Relaxed crystal structures

Cu3TaS4 (P-43m), relaxed in PBE:
{"group": "P-43m", "cell": {"a": 5.553}, "sites": [["Ta", "1a", 0, 0, 0], ["Cu", "3d", 0.5, 0, 0], ["S", "4e", 0.2411, 0.2411, 0.2411]]}

CsCu3S2 (P-3m1), relaxed in PBE:
{"group": "P-3m1", "cell": {"a": 5.416, "c": 6.765}, "sites": [["Cs", "1b", 0, 0, 0.5], ["Cu", "3e", 0.5, 0, 0], ["S", "2d", "1/3", "2/3", 0.2239]]}

Cu2MgSiS4 (Pmn21), relaxed in PBE:
{"group": "Pmn2_1", "cell": {"a": 7.599, "b": 6.46, "c": 6.214}, "sites": [["Cu", "4b", 0.252, 0.3229, 0.003], ["Mg", "2a", 0, 0.845, 0.9928], ["Si", "2a", 0, 0.1779, 0.4948], ["S", "2a", 0, 0.8584, 0.3923], ["S", "2a", 0, 0.1954, 0.8423], ["S", "4b", 0.2287, 0.3382, 0.3724]]}

LiCu3HfS4 (P-43m), relaxed in PBE:
{"group": "P-43m", "cell": {"a": 5.622}, "sites": [["Hf", "1a", 0, 0, 0], ["Li", "1b", 0.5, 0.5, 0.5], ["Cu", "3d", 0.5, 0, 0], ["S", "4e", 0.2452, 0.2452, 0.2452]]}

Rb2Cu2TiS4 (P42/mcm), relaxed in PBE:
{"group": "P4_2/mcm", "cell": {"a": 5.641, "c": 13.432}, "sites": [["Ti", "2b", 0, 0, 0.25], ["Cu", "4e", 0, 0.5, 0.25], ["Rb", "4i", 0.2594, 0.2594, 0], ["S", "8o", 0.2377, 0.2377, 0.3451]]}

K2Cu2HfS4 (P42/mcm), relaxed in PBE:
{"group": "P4_2/mcm", "cell": {"a": 5.702, "c": 13.149}, "sites": [["Hf", "2b", 0, 0, 0.25], ["Cu", "4e", 0, 0.5, 0.25], ["K", "4i", 0.26, 0.26, 0], ["S", "8o", 0.2473, 0.2473, 0.3505]]}

Li2Cu2HfS4 (P222), relaxed in PBE:
{"group": "P222", "cell": {"a": 5.642, "b": 5.826, "c": 5.443}, "sites": [["Hf", "1a", 0, 0, 0], ["Cu", "1b", 0.5, 0, 0], ["Cu", "1c", 0, 0.5, 0], ["Li", "1f", 0.5, 0, 0.5], ["Li", "1h", 0.5, 0.5, 0.5], ["S", "4u", 0.2523, 0.2495, 0.2335]]}

Li2Cu2HfS4 (I-42m), relaxed in PBE:
{"group": "I-42m", "cell": {"a": 5.689, "c": 11.427}, "sites": [["Hf", "2a", 0, 0, 0], ["Cu", "4c", 0, 0.5, 0], ["Li", "4d", 0, 0.5, 0.25], ["S", "8i", 0.2505, 0.2505, 0.1138]]}

CuBeAlS3 (C222), relaxed in PBE:
{"group": "C222", "cell": {"a": 5.142, "b": 15.623, "c": 5.162}, "sites": [["Be", "2a", 0, 0, 0], ["Be", "2c", 0.5, 0, 0.5], ["Cu", "4g", 0, 0.3378, 0], ["Al", "4h", 0, 0.1621, 0.5], ["S", "8l", 0.2493, 0.074, 0.2483], ["S", "4k", 0.25, 0.25, 0.7471]]}
